Relaxed structures from a DFT study of these cases:
- the reaction Zr* + H(Me2amd)(g) → Zr(Me2amd)* + H* (on O) (Me2amd = N,N'-dimethylacetamidinate) at a top Zr atom (originally bonded to 6 O) on bare monoclinic ZrO2(-111)
- a top Zr atom (originally bonded to 6 O) carrying 1 Me2amd (the surface has 1 H on its O atoms; Me2amd = N,N'-dimethylacetamidinate) on bare monoclinic ZrO2(-111)

They can include metastable forms and reference structures, such as a clean host or a free molecule. Learned potentials proposed many of the starting structures, and made any amorphous part.

A slab (C4H10N2O72Zr36), relaxed in r2SCAN+rVV10 with the first 36 atoms held:
124
Lattice="11.9703 0 0 -4.9808 11.1149 0 0 0 27.5" pbc="T T F"
O 8.003 3.232 6
O 2.352 6.937 6
O -3.298 10.642 6
O 10.682 0.442 6.446
O 5.031 4.147 6.446
O -0.619 7.852 6.446
O 4.436 0.532 6.537
O -1.214 4.237 6.537
O 5.106 7.942 6.537
O 8.232 0.659 6.926
Zr 9.528 2.347 6.899
O 2.582 4.364 6.926
Zr 3.877 6.052 6.899
O -3.069 8.069 6.926
Zr -1.773 9.757 6.899
O 1.8 2.027 7.142
O 8.12 5.732 7.142
O 2.47 9.437 7.142
Zr 3.832 2.599 7.155
Zr -1.819 6.304 7.155
Zr 4.501 10.009 7.155
Zr 6.307 0.128 7.431
Zr 0.589 0.353 7.428
Zr 0.657 3.833 7.431
Zr 6.909 4.058 7.428
Zr 6.976 7.538 7.431
Zr 1.258 7.763 7.428
O 5.876 2.143 7.948
O 0.226 5.848 7.948
O 6.546 9.553 7.948
O -0.562 2.257 8.149
O 5.758 5.962 8.149
O 0.108 9.667 8.149
O 8.593 3.098 8.498
O 2.943 6.803 8.498
O -2.708 10.508 8.498
O 3.772 2.952 9.13
O -1.882 6.63 9.14
O 4.438 10.374 9.142
O 6.696 0.201 9.513
O 1.034 3.917 9.516
O 7.363 7.62 9.511
O 0.247 0.313 9.737
O 6.559 4.007 9.733
O 0.918 7.713 9.733
Zr -0.11 5.765 10.048
Zr 6.2 9.49 10.041
Zr 5.564 2.061 10.058
O 4.266 0.463 10.226
O 4.923 7.885 10.202
Zr -0.286 2.302 10.337
O -1.396 4.172 10.285
Zr 6.048 5.993 10.287
Zr 0.4 9.692 10.286
Zr 8.596 3.57 10.534
Zr 2.971 7.32 10.516
Zr -2.677 11 10.481
O 9.74 1.723 10.596
O 4.093 5.434 10.602
O -1.573 9.126 10.563
Zr 2.808 3.843 10.734
Zr -2.856 7.536 10.747
Zr 8.433 0.149 10.792
O 1.803 1.88 11.066
O 8.1 5.571 11.086
O 2.458 9.304 11.086
O 7.306 1.982 11.291
O 1.65 5.684 11.294
O -4.006 9.403 11.286
O 4.54 2.947 11.63
O -1.057 6.689 11.652
O 5.243 10.373 11.66
O 6.066 6.519 12.305
O 0.382 10.092 12.321
O -0.22 2.705 12.384
O -2.397 11.057 12.629
O 3.244 7.339 12.657
O 8.908 3.62 12.753
O 2.462 3.731 12.849
O -3.191 7.474 12.823
O 8.083 0.04 12.898
Zr 1.51 1.761 13.252
Zr 7.729 5.545 13.362
Zr 2.031 5.747 13.374
Zr 2.117 9.233 13.388
Zr -3.611 9.461 13.369
Zr 7.725 2.047 13.578
Zr 4.52 3.282 13.605
O 6.499 3.88 13.553
Zr -1.123 7.032 13.621
Zr 5.209 10.685 13.635
O 5.724 1.503 13.722
O 0.299 0.155 13.795
O 0.917 7.544 13.751
O 0.107 5.18 13.868
Zr 5.121 7.244 13.907
O 6.452 8.914 13.863
Zr -0.509 10.95 13.886
Zr -1.303 3.595 13.975
O 9.773 1.544 14.081
O 3.893 5.357 14.269
O -2.339 5.547 14.283
O -1.751 9.068 14.27
O 3.307 1.721 14.357
O 3.991 9.133 14.372
O 6.641 6.345 14.814
O 1.017 10.101 14.815
O 0.463 2.668 14.925
H 0.226 2.012 15.588
N 7.745 2.395 15.826
H 6.202 1.007 16.044
N 9.787 3.498 16.058
H -0.394 4.537 16.34
C 6.553 1.917 16.523
H 5.736 2.657 16.509
C 8.616 3.112 16.549
C -1.329 4.357 16.875
H -1.783 5.333 17.072
H 6.749 1.667 17.567
H -1.054 3.892 17.827
C 8.234 3.508 17.957
H 7.186 3.795 18
H 8.826 4.341 18.318
H 8.376 2.672 18.648

A slab (C4H10N2O72Zr36), relaxed in r2SCAN+rVV10 with the first 36 atoms held:
124
Lattice="11.9703 0 0 -4.9808 11.1149 0 0 0 27.5" pbc="T T F"
O 8.003 3.232 6
O 2.352 6.937 6
O -3.298 10.642 6
O 10.682 0.442 6.446
O 5.031 4.147 6.446
O -0.619 7.852 6.446
O 4.436 0.532 6.537
O -1.214 4.237 6.537
O 5.106 7.942 6.537
O 8.232 0.659 6.926
Zr 9.528 2.347 6.899
O 2.582 4.364 6.926
Zr 3.877 6.052 6.899
O -3.069 8.069 6.926
Zr -1.773 9.757 6.899
O 1.8 2.027 7.142
O 8.12 5.732 7.142
O 2.47 9.437 7.142
Zr 3.832 2.599 7.155
Zr -1.819 6.304 7.155
Zr 4.501 10.009 7.155
Zr 6.307 0.128 7.431
Zr 0.589 0.353 7.428
Zr 0.657 3.833 7.431
Zr 6.909 4.058 7.428
Zr 6.976 7.538 7.431
Zr 1.258 7.763 7.428
O 5.876 2.143 7.948
O 0.226 5.848 7.948
O 6.546 9.553 7.948
O -0.562 2.257 8.149
O 5.758 5.962 8.149
O 0.108 9.667 8.149
O 8.593 3.098 8.498
O 2.943 6.803 8.498
O -2.708 10.508 8.498
O 3.781 2.973 9.123
O -1.875 6.649 9.139
O 4.442 10.382 9.141
O 6.701 0.207 9.512
O 1.036 3.922 9.515
O 7.367 7.628 9.508
O 0.243 0.312 9.741
O 6.557 4.009 9.736
O 0.919 7.72 9.733
Zr -0.11 5.773 10.047
Zr 6.202 9.491 10.043
Zr 5.563 2.063 10.055
O 4.258 0.462 10.172
O 4.915 7.886 10.168
Zr -0.289 2.308 10.337
O -1.395 4.175 10.255
Zr 6.051 6 10.289
Zr 0.399 9.703 10.286
Zr 8.599 3.585 10.53
Zr 2.974 7.33 10.515
Zr -2.672 11.004 10.481
O 9.743 1.726 10.608
O 4.107 5.433 10.641
O -1.559 9.129 10.593
Zr 2.808 3.848 10.722
Zr -2.855 7.539 10.749
Zr 8.437 0.151 10.788
O 1.795 1.886 11.052
O 8.108 5.588 11.067
O 2.456 9.308 11.087
O 7.31 1.986 11.29
O 1.649 5.697 11.289
O -3.999 9.401 11.288
O 4.489 2.869 11.624
O -1.066 6.665 11.664
O 5.232 10.352 11.669
O 6.113 6.634 12.28
O 0.422 10.215 12.308
O -0.222 2.735 12.394
O -2.365 11.068 12.626
O 8.96 3.653 12.713
O 3.269 7.355 12.657
O 2.467 3.759 12.833
O -3.182 7.481 12.836
O 8.098 0.075 12.892
Zr 1.528 1.768 13.224
O 6.467 3.931 13.248
Zr 7.747 5.55 13.342
Zr 2.036 5.77 13.36
Zr 2.13 9.268 13.377
Zr -3.605 9.475 13.365
Zr 7.725 2.114 13.524
Zr 4.521 3.325 13.584
Zr -1.122 7.049 13.632
Zr 5.209 10.727 13.639
O 0.279 0.175 13.658
O 0.911 7.583 13.66
O 5.758 1.576 13.865
Zr 5.144 7.281 13.887
Zr -0.484 10.991 13.9
Zr -1.284 3.622 13.993
O 0.134 5.225 13.978
O 6.475 8.947 13.95
O 9.722 1.586 14.135
O 3.892 5.369 14.261
O -2.33 5.537 14.291
O -1.734 9.088 14.262
O 3.301 1.755 14.354
O 3.998 9.164 14.36
O 6.617 6.292 14.793
O 1.022 10.1 14.813
O 0.499 2.636 14.881
H 0.996 2.98 15.624
N 7.766 3.055 15.633
H 5.918 4.033 15.56
C 6.429 3.296 16.194
N 9.996 3.463 16.158
H 5.832 2.383 16.281
C 8.771 3.167 16.532
H -0.184 4.328 16.757
C -0.967 3.693 17.179
H 6.461 3.789 17.164
H -0.498 2.766 17.531
C 8.489 2.925 17.999
H -1.364 4.228 18.044
H 7.615 2.294 18.126
H 9.34 2.427 18.461
H 8.321 3.857 18.546

A slab (C4H10N2O72Zr36), relaxed in r2SCAN+rVV10 with the first 36 atoms held:
124
Lattice="11.9703 0 0 -4.9808 11.1149 0 0 0 27.5" pbc="T T F"
O 8.003 3.232 6
O 2.352 6.937 6
O -3.298 10.642 6
O 10.682 0.442 6.446
O 5.031 4.147 6.446
O -0.619 7.852 6.446
O 4.436 0.532 6.537
O -1.214 4.237 6.537
O 5.106 7.942 6.537
O 8.232 0.659 6.926
Zr 9.528 2.347 6.899
O 2.582 4.364 6.926
Zr 3.877 6.052 6.899
O -3.069 8.069 6.926
Zr -1.773 9.757 6.899
O 1.8 2.027 7.142
O 8.12 5.732 7.142
O 2.47 9.437 7.142
Zr 3.832 2.599 7.155
Zr -1.819 6.304 7.155
Zr 4.501 10.009 7.155
Zr 6.307 0.128 7.431
Zr 0.589 0.353 7.428
Zr 0.657 3.833 7.431
Zr 6.909 4.058 7.428
Zr 6.976 7.538 7.431
Zr 1.258 7.763 7.428
O 5.876 2.143 7.948
O 0.226 5.848 7.948
O 6.546 9.553 7.948
O -0.562 2.257 8.149
O 5.758 5.962 8.149
O 0.108 9.667 8.149
O 8.593 3.098 8.498
O 2.943 6.803 8.498
O -2.708 10.508 8.498
O 3.779 2.972 9.122
O -1.875 6.653 9.137
O 4.441 10.374 9.141
O 6.699 0.21 9.514
O 1.031 3.926 9.509
O 7.369 7.615 9.511
O 0.239 0.308 9.738
O 6.565 4.006 9.739
O 0.919 7.724 9.73
Zr -0.112 5.774 10.044
Zr 6.208 9.479 10.037
Zr 5.558 2.065 10.055
O 4.253 0.468 10.179
O -1.401 4.177 10.25
O 4.923 7.877 10.17
Zr -0.279 2.3 10.316
Zr 6.049 5.986 10.293
Zr 0.393 9.704 10.282
Zr 8.61 3.57 10.541
Zr 2.977 7.331 10.507
Zr -2.683 11.029 10.502
O 9.744 1.715 10.603
O 4.104 5.43 10.632
O -1.565 9.134 10.599
Zr 2.795 3.834 10.727
Zr -2.852 7.544 10.744
Zr 8.439 0.148 10.785
O 1.775 1.903 11.06
O 8.128 5.565 11.093
O 2.452 9.314 11.095
O 7.303 1.983 11.301
O 1.65 5.701 11.283
O -4.005 9.403 11.287
O 4.488 2.885 11.621
O -1.064 6.677 11.657
O 5.232 10.319 11.664
O -0.274 2.759 12.349
O 6.119 6.591 12.289
O 0.411 10.213 12.304
O 3.285 7.346 12.634
O -2.39 11.058 12.639
O 8.971 3.582 12.795
O 2.463 3.782 12.843
O -3.18 7.489 12.832
O 8.156 0.102 12.896
O 6.46 3.923 13.28
Zr 7.777 5.534 13.348
Zr 2.067 5.801 13.347
Zr 1.422 1.845 13.358
Zr 2.11 9.291 13.38
Zr -3.595 9.482 13.36
Zr 7.663 2.111 13.535
Zr 4.493 3.323 13.581
Zr -1.124 7.094 13.62
Zr 5.235 10.59 13.64
O 0.245 0.139 13.702
O 0.93 7.617 13.66
O 5.739 1.561 13.783
O 0.145 5.309 13.917
Zr 5.142 7.218 13.892
O 6.472 8.896 13.926
Zr -0.527 10.997 13.88
Zr -1.117 3.711 13.991
O 3.319 1.755 14.345
O 3.914 5.384 14.265
O -2.309 5.592 14.32
O -1.732 9.101 14.271
O 3.994 9.099 14.362
O 9.611 1.377 14.464
O 0.416 2.707 14.803
O 6.649 6.273 14.805
O 1.019 10.141 14.799
H 9.845 1.814 15.323
N 7.649 3.119 15.657
H 5.654 2.524 15.827
H 5.891 4.316 15.87
N 9.913 3.39 16.116
C 6.293 3.339 16.173
C 8.63 3.649 16.392
H -0.135 3.278 16.883
C -1.059 3.805 17.104
H -0.846 4.883 17.062
H 6.252 3.289 17.262
H 7.43 5.195 17.251
C 8.287 4.582 17.526
H 9.122 5.242 17.742
H -1.368 3.563 18.124
H 8.042 4.038 18.442
